Relaxed surfaces of FeWO4 (P2/c)

Miller indices refer to the conventional cell with roughly a = 4.7 Å, b = 5.7 Å, c = 5.0 Å, beta = 90.2°. A slab's termination, or an adsorbate's site, needn't be the most stable one. Unless it was free, the lattice is the bulk crystal's, which may come from another functional.

A (010) slab with OH added as an adsorbate (Fe8HO33W8, net moment 1 μB), relaxed in r2SCAN+U with the first 16 atoms held:
50
Lattice="4.9952 0 0 0.0247 9.5261 0 0 0 24.6937" pbc="T T F"
O 2.855 1.16 6.12
O 4.631 3.637 6.107
O 2.868 5.923 6.119
O 4.644 8.4 6.107
Fe 1.249 2.402 6.562
Fe 1.262 7.164 6.56
W 3.747 0.018 7.161
W 3.76 4.782 7.161
O 0.282 1.045 7.642
O 0.296 5.808 7.641
O 2.221 3.75 7.655
O 2.233 8.513 7.655
O 4.698 3.762 8.836
O 4.71 8.525 8.836
O 2.811 1.014 8.865
O 2.824 5.777 8.865
W 1.251 4.756 9.287
W 1.267 9.507 9.289
Fe 3.732 2.357 10.097
Fe 3.744 7.124 10.115
O 0.515 1.206 10.365
O 1.954 3.553 10.415
O 0.523 5.97 10.377
O 1.971 8.319 10.432
O 3.038 1.212 11.838
O 4.43 3.552 11.762
O 3.002 5.974 11.82
O 4.486 8.323 11.769
Fe 1.237 2.358 12.053
Fe 1.243 7.122 12.106
W 3.799 0.009 12.915
W 3.693 4.725 12.898
O 0.38 1.01 13.301
O 2.134 3.765 13.31
O 0.28 5.754 13.324
O 2.263 8.546 13.363
O 2.74 5.802 14.549
O 4.787 8.502 14.533
O 2.888 1.071 14.614
O 4.607 3.717 14.56
W 1.191 4.798 14.999
W 1.348 9.518 15.015
Fe 3.761 7.157 15.632
Fe 3.741 2.436 15.801
O 0.449 1.159 16.005
O 2.008 3.59 15.988
O 0.329 5.925 16.072
O 2.188 8.38 16.097
O 3.888 2.65 17.597
H 4.674 2.25 17.985

A (010) slab with O added as an adsorbate (Fe8O33W8), relaxed in r2SCAN+U with the first 16 atoms held:
49
Lattice="4.9952 0 0 0.0247 9.5261 0 0 0 24.6937" pbc="T T F"
O 2.855 1.16 6.12
O 4.631 3.637 6.107
O 2.868 5.923 6.119
O 4.644 8.4 6.107
Fe 1.249 2.402 6.562
Fe 1.262 7.164 6.56
W 3.747 0.018 7.161
W 3.76 4.782 7.161
O 0.282 1.045 7.642
O 0.296 5.808 7.641
O 2.221 3.75 7.655
O 2.233 8.513 7.655
O 4.698 3.762 8.836
O 4.71 8.525 8.836
O 2.811 1.014 8.865
O 2.824 5.777 8.865
W 1.254 4.748 9.29
W 1.265 9.515 9.289
Fe 3.728 2.36 10.11
Fe 3.748 7.124 10.1
O 0.513 1.205 10.377
O 1.947 3.555 10.435
O 0.527 5.973 10.368
O 1.975 8.32 10.421
O 4.433 3.543 11.748
O 3.006 1.207 11.84
O 3.037 5.975 11.802
O 4.486 8.336 11.752
Fe 1.221 2.35 12.095
Fe 1.263 7.12 12.072
W 3.746 4.745 12.897
W 3.777 9.507 12.906
O 0.366 5.742 13.315
O 2.219 8.52 13.343
O 0.298 1.035 13.373
O 2.198 3.737 13.393
O 4.678 3.772 14.458
O 2.818 5.831 14.481
O 4.757 8.454 14.481
O 2.777 1.017 14.604
W 1.263 4.795 14.992
W 1.302 9.458 15.043
Fe 3.95 2.329 15.552
Fe 3.758 7.147 15.61
O 0.415 5.997 15.967
O 0.321 0.949 16.14
O 2.179 8.319 16.091
O 2.612 3.946 16.238
O 1.283 3.354 16.271

A (010) slab with O added as an adsorbate (Fe8O33W8, net moment 2 μB), relaxed in r2SCAN+U with the first 16 atoms held:
49
Lattice="4.9952 0 0 0.0247 9.5261 0 0 0 24.6937" pbc="T T F"
O 2.855 1.16 6.12
O 4.631 3.637 6.107
O 2.868 5.923 6.119
O 4.644 8.4 6.107
Fe 1.249 2.402 6.562
Fe 1.262 7.164 6.56
W 3.747 0.018 7.161
W 3.76 4.782 7.161
O 0.282 1.045 7.642
O 0.296 5.808 7.641
O 2.221 3.75 7.655
O 2.233 8.513 7.655
O 4.698 3.762 8.836
O 4.71 8.525 8.836
O 2.811 1.014 8.865
O 2.824 5.777 8.865
W 1.25 4.758 9.287
W 1.269 9.505 9.289
Fe 3.734 2.361 10.095
Fe 3.743 7.118 10.124
O 0.513 1.204 10.364
O 1.955 3.553 10.411
O 0.527 5.976 10.376
O 1.972 8.321 10.438
O 4.439 3.554 11.734
O 3.031 1.21 11.832
O 3.022 5.982 11.838
O 4.488 8.327 11.779
Fe 1.236 2.364 12.044
Fe 1.259 7.115 12.113
W 3.789 0.012 12.913
W 3.725 4.714 12.904
O 0.371 1.013 13.306
O 2.157 3.751 13.295
O 0.312 5.754 13.328
O 2.249 8.568 13.386
O 4.659 3.69 14.485
O 4.769 8.511 14.543
O 2.862 1.116 14.608
O 2.758 5.758 14.556
W 1.286 0.028 15.018
W 1.204 4.718 14.994
Fe 3.761 7.125 15.593
Fe 3.704 2.347 15.832
O 0.348 1.161 16.022
O 2.08 3.519 15.988
O 0.354 5.874 16.045
O 2.178 8.426 16.082
O 4.224 3.105 17.276

A (010) slab with O added as an adsorbate (Fe8O33W8), relaxed in r2SCAN+U with the first 16 atoms held:
49
Lattice="4.9952 0 0 0.0247 9.5261 0 0 0 24.6937" pbc="T T F"
O 2.855 1.16 6.12
O 4.631 3.637 6.107
O 2.868 5.923 6.119
O 4.644 8.4 6.107
Fe 1.249 2.402 6.562
Fe 1.262 7.164 6.56
W 3.747 0.018 7.161
W 3.76 4.782 7.161
O 0.282 1.045 7.642
O 0.296 5.808 7.641
O 2.221 3.75 7.655
O 2.233 8.513 7.655
O 4.698 3.762 8.836
O 4.71 8.525 8.836
O 2.811 1.014 8.865
O 2.824 5.777 8.865
W 1.251 4.756 9.288
W 1.267 9.508 9.289
Fe 3.733 2.359 10.099
Fe 3.744 7.123 10.114
O 0.514 1.207 10.366
O 1.953 3.554 10.417
O 0.523 5.969 10.376
O 1.97 8.319 10.431
O 3.034 1.21 11.828
O 4.43 3.552 11.77
O 3.003 5.971 11.821
O 4.483 8.318 11.767
Fe 1.237 2.363 12.057
Fe 1.244 7.12 12.103
W 3.791 0.006 12.907
W 3.699 4.73 12.905
O 0.371 1.011 13.297
O 2.141 3.765 13.322
O 0.286 5.755 13.326
O 2.254 8.548 13.358
O 2.748 5.809 14.549
O 4.777 8.509 14.535
O 2.877 1.076 14.592
O 4.618 3.718 14.571
W 1.202 4.803 15.008
W 1.336 9.523 15.011
Fe 3.759 7.164 15.653
Fe 3.75 2.403 15.769
O 0.452 1.176 16.002
O 2.031 3.612 16.009
O 0.333 5.932 16.072
O 2.183 8.389 16.088
O 3.773 2.452 17.564

A (010) slab with O2H added as an adsorbate (Fe8HO34W8, net moment 1 μB), relaxed in r2SCAN+U with the first 16 atoms held:
51
Lattice="4.9952 0 0 0.0247 9.5261 0 0 0 24.6937" pbc="T T F"
O 2.855 1.16 6.12
O 4.631 3.637 6.107
O 2.868 5.923 6.119
O 4.644 8.4 6.107
Fe 1.249 2.402 6.562
Fe 1.262 7.164 6.56
W 3.747 0.018 7.161
W 3.76 4.782 7.161
O 0.282 1.045 7.642
O 0.296 5.808 7.641
O 2.221 3.75 7.655
O 2.233 8.513 7.655
O 4.698 3.762 8.836
O 4.71 8.525 8.836
O 2.811 1.014 8.865
O 2.824 5.777 8.865
W 1.252 4.755 9.288
W 1.267 9.509 9.288
Fe 3.733 2.36 10.097
Fe 3.744 7.121 10.12
O 0.515 1.208 10.366
O 1.953 3.557 10.425
O 0.519 5.968 10.372
O 1.974 8.318 10.426
O 3.029 1.211 11.81
O 4.429 3.552 11.776
O 2.995 5.963 11.834
O 4.488 8.318 11.762
Fe 1.24 2.369 12.064
Fe 1.246 7.124 12.093
W 3.78 0.008 12.894
W 3.702 4.725 12.917
O 0.362 1.024 13.307
O 0.276 5.783 13.321
O 2.259 8.535 13.341
O 2.143 3.763 13.37
O 2.861 1.069 14.537
O 4.772 8.537 14.54
O 4.631 3.764 14.563
O 2.729 5.82 14.561
W 1.305 0.024 15.009
W 1.174 4.833 15.015
Fe 3.732 7.198 15.6
Fe 3.757 2.335 15.733
O 0.508 1.183 16.067
O 0.306 5.987 16.052
O 2.189 8.412 16.079
O 1.972 3.707 16.151
H 2.05 3.188 17.552
O 3.585 2.202 17.776
O 2.493 2.68 18.336

A (010) slab with O2H added as an adsorbate (Fe8HO34W8, net moment 1 μB), relaxed in r2SCAN+U with the first 16 atoms held:
51
Lattice="4.9952 0 0 0.0247 9.5261 0 0 0 24.6937" pbc="T T F"
O 2.855 1.16 6.12
O 4.631 3.637 6.107
O 2.868 5.923 6.119
O 4.644 8.4 6.107
Fe 1.249 2.402 6.562
Fe 1.262 7.164 6.56
W 3.747 0.018 7.161
W 3.76 4.782 7.161
O 0.282 1.045 7.642
O 0.296 5.808 7.641
O 2.221 3.75 7.655
O 2.233 8.513 7.655
O 4.698 3.762 8.836
O 4.71 8.525 8.836
O 2.811 1.014 8.865
O 2.824 5.777 8.865
W 1.251 4.757 9.286
W 1.268 9.507 9.289
Fe 3.735 2.363 10.099
Fe 3.743 7.121 10.12
O 0.513 1.209 10.361
O 1.955 3.557 10.418
O 0.52 5.968 10.376
O 1.97 8.317 10.431
O 3.03 1.21 11.811
O 4.427 3.55 11.788
O 3 5.96 11.828
O 4.483 8.312 11.765
Fe 1.239 2.375 12.049
Fe 1.245 7.114 12.104
W 3.792 0.014 12.892
W 3.694 4.728 12.925
O 0.376 1.01 13.27
O 2.133 3.763 13.344
O 0.277 5.763 13.336
O 2.256 8.549 13.353
O 2.731 5.823 14.545
O 4.776 8.532 14.54
O 2.885 1.086 14.558
O 4.619 3.726 14.602
W 1.315 0.017 14.993
W 1.186 4.8 15.023
Fe 3.746 7.179 15.605
Fe 3.736 2.34 15.819
O 0.48 1.232 15.963
O 2.076 3.674 16.053
O 0.32 5.944 16.08
O 2.186 8.422 16.083
O 3.346 1.787 17.588
O 4.068 3.022 17.842
H 3.334 3.632 18.033

A (010) slab with O2H added as an adsorbate (Fe8HO34W8, net moment 1 μB), relaxed in r2SCAN+U with the first 16 atoms held:
51
Lattice="4.9952 0 0 0.0247 9.5261 0 0 0 24.6937" pbc="T T F"
O 2.855 1.16 6.12
O 4.631 3.637 6.107
O 2.868 5.923 6.119
O 4.644 8.4 6.107
Fe 1.249 2.402 6.562
Fe 1.262 7.164 6.56
W 3.747 0.018 7.161
W 3.76 4.782 7.161
O 0.282 1.045 7.642
O 0.296 5.808 7.641
O 2.221 3.75 7.655
O 2.233 8.513 7.655
O 4.698 3.762 8.836
O 4.71 8.525 8.836
O 2.811 1.014 8.865
O 2.824 5.777 8.865
W 1.25 4.756 9.287
W 1.269 9.505 9.289
Fe 3.732 2.359 10.097
Fe 3.745 7.121 10.119
O 0.516 1.203 10.37
O 1.95 3.55 10.414
O 0.521 5.973 10.371
O 1.978 8.32 10.431
O 4.421 3.55 11.749
O 3.044 1.211 11.844
O 2.989 5.978 11.816
O 4.506 8.333 11.771
Fe 1.23 2.352 12.054
Fe 1.245 7.116 12.106
W 3.806 0.008 12.916
W 3.68 4.717 12.892
O 0.389 1.014 13.345
O 2.112 3.76 13.304
O 0.254 5.765 13.308
O 2.289 8.545 13.365
O 4.581 3.724 14.521
O 2.712 5.788 14.541
O 4.794 8.507 14.55
O 2.884 1.094 14.614
W 1.159 4.775 14.991
W 1.344 9.523 15.036
Fe 3.756 7.126 15.576
Fe 3.668 2.421 15.762
O 1.945 3.588 16.014
O 0.492 1.084 16.142
O 0.305 5.918 16.062
O 2.214 8.367 16.074
O 4.256 3.194 17.328
H 4.529 1.424 17.824
O 3.75 2.023 17.888

A (010) slab with O2H added as an adsorbate (Fe8HO34W8, net moment 1 μB), relaxed in r2SCAN+U with the first 16 atoms held:
51
Lattice="4.9952 0 0 0.0247 9.5261 0 0 0 24.6937" pbc="T T F"
O 2.855 1.16 6.12
O 4.631 3.637 6.107
O 2.868 5.923 6.119
O 4.644 8.4 6.107
Fe 1.249 2.402 6.562
Fe 1.262 7.164 6.56
W 3.747 0.018 7.161
W 3.76 4.782 7.161
O 0.282 1.045 7.642
O 0.296 5.808 7.641
O 2.221 3.75 7.655
O 2.233 8.513 7.655
O 4.698 3.762 8.836
O 4.71 8.525 8.836
O 2.811 1.014 8.865
O 2.824 5.777 8.865
W 1.251 4.755 9.287
W 1.267 9.508 9.288
Fe 3.732 2.356 10.101
Fe 3.745 7.125 10.115
O 0.513 1.206 10.365
O 1.956 3.553 10.416
O 0.522 5.97 10.375
O 1.971 8.32 10.431
O 3.032 1.212 11.843
O 4.437 3.553 11.759
O 3.006 5.977 11.823
O 4.48 8.324 11.769
Fe 1.237 2.354 12.056
Fe 1.243 7.127 12.098
W 3.787 0.002 12.92
W 3.704 4.728 12.895
O 0.368 1.012 13.308
O 2.145 3.766 13.308
O 0.294 5.754 13.32
O 2.248 8.543 13.361
O 4.622 3.722 14.547
O 4.772 8.501 14.532
O 2.864 1.07 14.615
O 2.756 5.799 14.555
W 1.308 0.001 15.02
W 1.206 4.797 14.992
Fe 3.761 7.162 15.649
Fe 3.774 2.442 15.778
O 0.406 1.145 16.018
O 2.02 3.575 15.984
O 0.34 5.918 16.064
O 2.176 8.382 16.092
O 4.04 2.69 17.607
H 2.517 3.622 18.211
O 3.469 3.812 18.248

A (010) slab with O2H added as an adsorbate (Fe8HO34W8, net moment 1 μB), relaxed in r2SCAN+U with the first 16 atoms held:
51
Lattice="4.9952 0 0 0.0247 9.5261 0 0 0 24.6937" pbc="T T F"
O 2.855 1.16 6.12
O 4.631 3.637 6.107
O 2.868 5.923 6.119
O 4.644 8.4 6.107
Fe 1.249 2.402 6.562
Fe 1.262 7.164 6.56
W 3.747 0.018 7.161
W 3.76 4.782 7.161
O 0.282 1.045 7.642
O 0.296 5.808 7.641
O 2.221 3.75 7.655
O 2.233 8.513 7.655
O 4.698 3.762 8.836
O 4.71 8.525 8.836
O 2.811 1.014 8.865
O 2.824 5.777 8.865
W 1.251 4.756 9.288
W 1.267 9.509 9.289
Fe 3.734 2.36 10.094
Fe 3.743 7.122 10.116
O 0.515 1.209 10.364
O 1.954 3.557 10.422
O 0.522 5.968 10.377
O 1.968 8.316 10.429
O 3.027 1.207 11.799
O 4.433 3.553 11.782
O 3.006 5.964 11.832
O 4.476 8.31 11.768
Fe 1.239 2.367 12.059
Fe 1.244 7.122 12.101
W 3.773 0.01 12.893
W 3.707 4.73 12.919
O 0.355 1.017 13.284
O 2.15 3.765 13.349
O 0.293 5.763 13.336
O 2.241 8.544 13.348
O 2.851 1.078 14.528
O 4.762 8.542 14.545
O 4.637 3.733 14.59
O 2.75 5.818 14.561
W 1.301 0.032 15.001
W 1.203 4.814 15.019
Fe 3.748 7.193 15.636
Fe 3.721 2.378 15.77
O 0.478 1.246 15.999
O 2.051 3.646 16.061
O 0.333 5.952 16.072
O 2.171 8.419 16.074
O 3.441 1.792 17.535
H 1.693 2.436 17.696
O 2.364 2.119 18.331
